Relaxed structures: Pt2Si on InGaP2(110)

The contact is strained to fit the semiconductor's face, in one or more orientations, and the learned potential PET-MAD chose the terminations. DFT then relaxed each cell, with the semiconductor's middle held.

A periodic cell with two interfaces (Ga12In14P26Pt29Si11), relaxed in r2SCAN:
92
Lattice="4.002 5.7136 0 -4.002 5.7136 0 -0.0113 4.4853 39.7887" pbc="T T T"
In -2.001 2.857 0
In 2.001 2.857 0
P 0 4.406 0
P 0 10.119 0
Ga 0 5.714 2.001
P -2.001 7.021 2.001
P 2.001 7.021 2.001
Ga 0 11.427 2.001
P 0 4.406 4.002
In -2.001 8.57 4.002
In 2.001 8.57 4.002
P 0 10.119 4.002
Ga 0 5.714 6.003
P -2.001 7.021 6.003
P 2.001 7.021 6.003
Ga 0 11.427 6.003
P 0.011 4.392 7.98
In -2.003 8.549 8.004
P -0.015 10.106 7.98
In 1.999 8.534 8.094
Ga 0.037 5.712 9.95
P -2.005 6.896 9.929
Ga -0.044 11.425 9.95
P 1.997 7.113 10.26
P -0.088 4.156 11.745
P 0.077 9.871 11.747
In -2.006 8.429 11.897
Pt 1.995 8.583 12.118
In 1.995 6.242 13.517
Pt -0.27 4.913 13.922
Pt 0.259 10.629 13.924
Pt 0.092 2.15 14.049
Pt -0.101 7.865 14.049
Si -2.005 6.489 14.167
Si -0.018 3.588 16.009
Pt 1.998 4.995 16.046
Pt 1.997 7.848 16.047
Si 0.01 9.301 16.009
Pt -2.005 5.001 16.139
Pt -2.005 7.897 16.134
Si 1.997 6.442 18.034
Pt -0.009 2.166 18.076
Pt 0.001 5.013 18.084
Si -2.005 6.448 18.121
Pt 0.002 7.88 18.076
Pt -0.008 10.726 18.085
Si -0.005 3.581 20.095
Pt -2.005 7.877 20.106
Pt 1.997 7.861 20.09
Si -0.002 9.295 20.095
Pt -2.005 10.737 20.077
Pt 1.998 10.73 20.115
Pt 0.02 4.996 22.092
Pt -0.002 7.862 22.096
Pt -0.028 10.71 22.092
Pt -0.005 13.576 22.096
Si -2.005 6.448 22.153
Si 1.997 6.434 22.171
Pt 1.996 10.709 24.041
Pt 1.997 7.888 24.09
Si 0.026 3.567 24.155
Pt -2.005 7.821 24.15
Si -0.035 9.28 24.154
Pt -2.006 10.763 24.16
Pt -0.1 5.035 26.095
Pt 0.091 10.749 26.095
Pt 0.018 7.888 26.16
Pt -0.027 13.601 26.16
In 1.996 6.303 27.17
In -2.006 6.641 27.346
P 0.852 9.315 27.758
P 3.139 9.315 27.757
P -2.007 11.354 29.668
P 1.995 11.663 29.833
Ga -0.112 4.491 29.887
Ga 0.1 10.204 29.887
In 1.993 7.24 31.691
In -2.009 7.426 31.842
P 0.048 8.868 31.827
P -0.064 14.582 31.827
Ga -0.011 4.485 33.786
Ga -0.011 10.199 33.786
P -2.012 11.507 33.786
P 1.99 11.507 33.786
In -2.012 7.342 35.787
In 1.99 7.342 35.787
P -0.011 8.891 35.787
P -0.011 14.605 35.787
Ga -0.011 4.485 37.788
Ga -0.011 10.199 37.788
P -2.012 11.507 37.788
P 1.99 11.507 37.788

A periodic cell with two interfaces (Ga14In14P26Pt28Si12), relaxed in r2SCAN:
94
Lattice="4.002 5.7136 0 -4.002 5.7136 0 -2.0322 0.9381 40.8604" pbc="T T T"
In -2.001 2.857 0
In 2.001 2.857 0
P 0 4.406 0
P 0 10.119 0
Ga -4.002 5.714 2.001
Ga 0 5.714 2.001
P -2.001 7.021 2.001
P 2.001 7.021 2.001
In -2.001 2.857 4.002
P 0 4.406 4.002
In -2.001 8.57 4.002
P 0 10.119 4.002
Ga -4.002 5.714 6.003
Ga 0 5.714 6.003
P -2.001 7.021 6.003
P 2.001 7.021 6.003
In -2.006 2.83 8.046
P -0.005 4.384 7.952
In -2.006 8.543 8.046
P -0.005 10.098 7.953
Ga -4.01 5.69 9.911
Ga -0.008 5.691 9.909
P -2.01 6.993 10.06
P 1.993 6.994 10.06
P -0.011 4.336 11.817
P -0.011 10.047 11.821
In -2.01 2.779 12.169
In -2.014 8.492 12.169
Ga -4.014 5.635 13.786
Ga -0.012 5.63 13.788
Pt -2.009 7.195 14.557
Pt 1.991 7.196 14.558
Pt -2.022 4.314 15.101
Pt 1.985 4.314 15.101
Si -0.012 2.792 15.174
Si -0.013 8.508 15.173
Si -2.024 5.768 17.006
Si 1.982 5.768 17.006
Pt -0.021 4.307 17.138
Pt -4.023 7.143 17.149
Pt -0.021 10.013 17.14
Pt -0.021 7.144 17.151
Si -0.023 2.882 19.143
Pt -2.025 4.337 19.125
Si -0.023 8.597 19.148
Pt -2.022 10.05 19.125
Pt -2.027 7.175 19.172
Pt 1.981 7.175 19.172
Pt -0.023 4.329 21.155
Si -2.027 5.752 21.167
Si 1.981 5.752 21.167
Pt -4.025 7.191 21.189
Pt -0.023 7.182 21.172
Pt -0.023 10.032 21.166
Si -0.023 2.906 23.219
Pt -2.021 4.32 23.164
Pt -2.008 7.167 23.179
Pt 1.961 7.167 23.179
Si -0.024 8.598 23.242
Pt -2.028 10.034 23.164
Pt -4.026 7.168 25.12
Pt -0.024 4.277 25.225
Si -1.993 5.735 25.225
Si 1.945 5.735 25.225
Pt -0.024 7.218 25.234
Pt -0.024 10.06 25.153
Pt -1.937 1.484 27.172
Pt -2.046 4.341 27.231
Pt -2.114 7.197 27.172
Pt -2.004 10.055 27.23
In -0.024 8.479 28.247
In -0.024 3.088 28.417
P -2.886 5.767 28.831
P -1.166 11.48 28.832
P -0.027 7.806 30.74
P -4.028 8.117 30.905
Ga -2.133 6.656 30.962
Ga 2.08 6.656 30.962
In -0.028 9.405 32.766
In -0.029 3.878 32.917
P -2.085 5.32 32.898
P -1.974 11.034 32.898
Ga -2.032 6.652 34.857
Ga 1.97 6.652 34.857
P -4.033 7.959 34.857
P -0.031 7.959 34.857
In -0.031 3.795 36.858
P -2.032 5.344 36.858
In -0.031 9.509 36.858
P -2.032 11.058 36.858
Ga -2.032 6.652 38.859
Ga 1.97 6.652 38.859
P -4.033 7.959 38.859
P -0.031 7.959 38.859

A periodic cell with two interfaces (Ga24In28P51Pt54Si24), relaxed in r2SCAN:
181
Lattice="8.0041 0 0 0 11.4271 0 2.2324 -3.7622 39.2861" pbc="T T T"
In 2.001 2.857 0
In 6.003 2.857 0
P 0 4.406 0
P 4.002 4.406 0
In 2.001 8.57 0
In 6.003 8.57 0
P 0 10.119 0
P 4.002 10.119 0
Ga 4.002 0 2.001
Ga 8.004 0 2.001
P 2.001 1.308 2.001
P 6.003 1.308 2.001
Ga 4.002 5.714 2.001
Ga 8.004 5.714 2.001
P 2.001 7.021 2.001
P 6.003 7.021 2.001
In 2.001 2.857 4.002
In 6.003 2.857 4.002
P 4.002 4.406 4.002
P 8.004 4.406 4.002
In 2.001 8.57 4.002
In 6.003 8.57 4.002
P 4.002 10.119 4.002
P 8.004 10.119 4.002
Ga 4.002 0 6.003
Ga 8.004 0 6.003
P 2.001 1.308 6.003
P 6.003 1.308 6.003
Ga 4.002 5.714 6.003
Ga 8.004 5.714 6.003
P 2.001 7.021 6.003
P 6.003 7.021 6.003
In 6 2.891 7.942
P 8.019 4.383 7.929
In 2.016 2.837 8.035
P 3.995 4.396 7.958
P 3.981 10.097 8.016
P 8.023 10.121 8.029
In 1.997 8.543 8.051
In 6.003 8.557 8.085
P 6.022 1.2 9.821
Ga 7.961 5.687 9.88
Ga 3.94 0.034 9.955
Ga 8.164 0.091 9.962
Ga 3.94 5.654 9.953
P 1.97 7.003 10.072
P 5.96 6.979 10.097
P 2.076 1.505 10.194
In 5.493 2.585 11.77
P 3.671 4.371 11.976
In 8.189 4.276 12.059
P 8.202 -0.571 12.301
Pt 2.208 2.545 12.294
P 4.023 -0.538 12.411
In 2.208 7.397 12.618
In 6.147 7.533 12.614
Pt 6.145 -0.762 13.307
Pt 7.781 1.493 13.294
Pt 2.066 -0.212 13.675
Pt 4.208 5.767 13.796
Pt 4.086 8.954 13.766
Pt 8.292 9.031 13.831
Pt 4.349 1.314 13.905
Pt 6.21 3.74 14.026
Pt 8.134 6.254 14.009
Pt 0.997 3.603 14.622
Si 2.348 1.8 15.176
Si 2.233 5.571 15.176
Si 6.326 1.7 15.268
Si 6.17 5.705 15.316
Si 2.214 9.295 15.268
Si 6.221 9.342 15.298
Pt 2.227 -0.135 16.681
Pt 4.258 1.752 16.734
Pt 4.21 5.579 16.741
Pt 4.213 9.36 16.722
Pt 8.247 9.355 16.746
Pt 6.247 -0.169 16.774
Pt 8.25 1.768 16.766
Pt 6.229 3.671 16.848
Pt 8.231 5.555 16.8
Pt 2.222 7.436 16.801
Pt 6.23 7.495 16.859
Pt 2.257 3.669 17.017
Si 4.217 -0.15 18.224
Si 8.248 -0.131 18.237
Si 4.269 3.665 18.311
Si 8.218 3.656 18.332
Si 8.25 7.437 18.3
Si 4.215 7.455 18.291
Pt 2.235 -0.149 19.723
Pt 8.239 9.376 19.741
Pt 6.241 -0.148 19.756
Pt 4.241 1.74 19.772
Pt 8.242 1.748 19.818
Pt 6.236 3.664 19.807
Pt 4.238 5.568 19.83
Pt 8.239 5.56 19.848
Pt 2.236 7.458 19.791
Pt 6.239 7.46 19.787
Pt 4.238 9.378 19.752
Pt 2.245 3.665 19.852
Si 2.234 9.377 21.236
Si 6.241 9.373 21.239
Si 2.234 1.741 21.29
Si 6.245 1.755 21.291
Si 2.242 5.58 21.331
Si 6.234 5.568 21.322
Pt 4.239 -2.066 22.725
Pt 8.239 -2.049 22.727
Pt 6.238 -0.167 22.749
Pt 2.237 -0.169 22.751
Pt 4.237 1.746 22.752
Pt 8.241 1.735 22.796
Pt 2.243 3.669 22.789
Pt 6.233 3.669 22.805
Pt 8.24 5.588 22.846
Pt 2.237 7.497 22.776
Pt 6.239 7.492 22.765
Pt 4.24 5.585 22.865
Si 4.236 -0.209 24.232
Si 8.244 -0.174 24.278
Si 4.243 3.617 24.306
Si 8.235 3.65 24.293
Si 4.236 7.505 24.317
Si 8.244 7.507 24.299
Pt 6.246 7.967 25.542
Pt 2.208 -0.431 25.631
Pt 6.269 -0.424 25.619
Pt 2.186 3.283 25.557
Pt 6.293 3.28 25.583
Pt 2.233 7.976 25.553
Pt 4.244 1.515 25.913
In 4.245 -1.961 26.803
In 8.236 -1.893 26.805
P 2.14 1.443 26.951
P 6.343 1.428 26.972
In 8.239 4.685 27.111
In 4.245 4.779 27.179
P 2.215 6.381 27.224
P 6.265 6.391 27.232
P 4.237 -2.529 29.274
P 8.239 -2.522 29.262
Ga 2.219 2.039 29.314
Ga 6.244 2.03 29.321
P 4.235 3.318 29.286
P 8.233 3.341 29.297
Ga 2.233 7.577 29.318
Ga 6.242 7.581 29.323
In 4.233 -0.912 31.232
In 8.238 -0.914 31.229
P 2.233 0.645 31.252
P 6.235 0.641 31.258
In 4.234 4.813 31.303
In 8.238 4.827 31.312
P 2.237 6.337 31.333
P 6.234 6.336 31.334
P 4.233 -2.455 33.283
P 8.235 -2.455 33.283
Ga 2.232 1.951 33.283
Ga 6.234 1.951 33.283
P 4.233 3.259 33.283
P 8.235 3.259 33.283
Ga 2.232 7.665 33.283
Ga 6.234 7.665 33.283
In 4.233 -0.905 35.284
In 8.235 -0.905 35.284
P 2.232 0.644 35.284
P 6.234 0.644 35.284
In 4.233 4.808 35.284
In 8.235 4.808 35.284
P 2.232 6.357 35.284
P 6.234 6.357 35.284
P 4.233 -2.455 37.285
P 8.235 -2.455 37.285
Ga 2.232 1.951 37.285
Ga 6.234 1.951 37.285
P 4.233 3.259 37.285
P 8.235 3.259 37.285
Ga 2.232 7.665 37.285
Ga 6.234 7.665 37.285

A periodic cell with two interfaces (Ga21In22P42Pt41Si17), relaxed in r2SCAN:
143
Lattice="-4.002 5.7136 0 -8.0041 -5.7136 0 2.8221 3.9408 41.6135" pbc="T T T"
In -6.003 -2.857 0
P -8.004 -1.308 0
P -4.002 -1.308 0
In -6.003 2.857 0
In -2.001 2.857 0
P -4.002 4.406 0
Ga -8.004 0 2.001
Ga -4.002 0 2.001
P -10.005 1.308 2.001
P -6.003 1.308 2.001
P -2.001 1.308 2.001
Ga -4.002 5.714 2.001
In -6.003 -2.857 4.002
P -8.004 -1.308 4.002
P -4.002 -1.308 4.002
In -6.003 2.857 4.002
In -2.001 2.857 4.002
P -4.002 4.406 4.002
Ga -8.004 0 6.003
Ga -4.002 0 6.003
P -10.005 1.308 6.003
P -6.003 1.308 6.003
P -2.001 1.308 6.003
Ga -4.002 5.714 6.003
P -4.026 4.351 7.899
In -6.022 -2.816 7.997
P -3.967 -1.353 7.973
P -8.034 -1.292 8.004
In -2.003 2.849 8.036
In -5.995 2.779 8.071
Ga -4.069 5.684 9.82
Ga -3.897 -0.023 9.917
Ga -8.088 0.029 9.983
P -10.104 1.318 9.962
P -5.987 1.175 10.064
P -1.972 1.366 10.08
P -3.995 4.163 11.625
P -3.585 -1.018 12.104
P -8.481 -0.798 12.252
In -6.232 -3.557 12.362
In -5.53 2.045 12.425
In -1.975 1.803 12.705
Pt -5.467 4.797 13.297
Pt -2.641 4.972 13.277
Pt -7.883 2.864 13.467
Pt -8.111 -2.455 13.815
Pt -3.975 0.429 13.831
Si -8.275 0.643 13.933
Si -4.03 4.684 15.388
Pt -0.714 1.301 15.628
Pt -3.341 2.382 15.624
Pt -6.08 3.245 15.611
Si -6.683 -2.955 15.673
Pt -4.735 -1.503 15.731
Pt -7.322 -0.544 15.733
Pt -10.003 0.457 15.667
Si -5.401 0.938 15.653
Si -2.032 1.829 17.587
Si -7.353 3.744 17.628
Pt -2.716 4.209 17.645
Pt -5.344 5.159 17.627
Si -8.709 -0.085 17.68
Pt -4.019 0.407 17.7
Pt -6.683 1.373 17.719
Pt -9.371 2.297 17.736
Pt -0.036 3.249 17.712
Si -6.711 -2.935 19.711
Pt -4.69 -1.502 19.719
Pt -7.371 -0.549 19.716
Si -5.353 0.878 19.698
Pt -0.712 1.339 19.69
Pt -3.355 2.306 19.686
Pt -6.029 3.282 19.692
Si -4.033 4.687 19.658
Pt -2.037 6.1 19.699
Pt -4.03 0.41 21.732
Pt -6.684 1.358 21.695
Si -2.023 1.858 21.7
Pt -9.375 2.275 21.714
Pt -0.01 3.268 21.716
Si -7.371 3.732 21.726
Pt -2.71 4.23 21.685
Pt -5.363 5.188 21.718
Si -8.7 -0.082 21.752
Pt -4.722 -1.501 23.708
Pt -7.368 -0.53 23.71
Pt -0.666 1.435 23.713
Pt -3.36 2.409 23.66
Pt -6.031 3.239 23.676
Pt -2.013 6.097 23.731
Si -6.644 -2.928 23.817
Si -5.346 0.863 23.79
Si -4.093 4.771 23.777
Si -1.908 2.042 25.673
Pt -0.023 3.433 25.744
Ga -7.425 3.654 25.744
Pt -3.904 0.77 25.804
Pt -6.666 1.277 25.75
Pt -9.422 2.12 25.818
Pt -2.832 4.284 25.773
Pt -5.442 5.346 25.804
In -4.843 2.98 27.141
P -2.416 6.15 27.154
P -6.942 -0.505 27.253
P -3.176 -0.463 27.667
Ga -5.157 -1.96 27.76
Ga -1.122 4.316 27.87
In -7.183 0.948 29.485
In -3.24 6.885 29.465
P -5.198 2.547 29.649
P -1.225 2.747 29.628
In -3.157 1.081 29.707
P -9.141 2.564 29.765
P -3.206 5.284 31.49
P -7.164 -0.497 31.584
Ga -5.161 3.92 31.605
Ga -1.191 3.97 31.649
Ga -5.159 -1.796 31.686
P -3.15 -0.499 31.655
In -7.168 1.07 33.585
In -3.171 1.086 33.625
P -9.184 2.604 33.648
P -5.171 2.631 33.61
P -1.184 2.646 33.617
In -3.196 6.777 33.567
Ga -5.182 -1.773 35.611
P -3.181 -0.465 35.611
Ga -5.182 3.941 35.611
Ga -1.18 3.941 35.611
P -3.181 5.248 35.611
P 0.821 5.248 35.611
In -7.183 1.084 37.612
In -3.181 1.084 37.612
P -5.182 2.633 37.612
P -1.18 2.633 37.612
In -3.181 6.798 37.612
P -1.18 8.347 37.612
Ga -5.182 -1.773 39.613
Ga -5.182 3.941 39.613
Ga -1.18 3.941 39.613
P -7.183 5.248 39.613
P -3.181 5.248 39.613
P 0.821 5.248 39.613
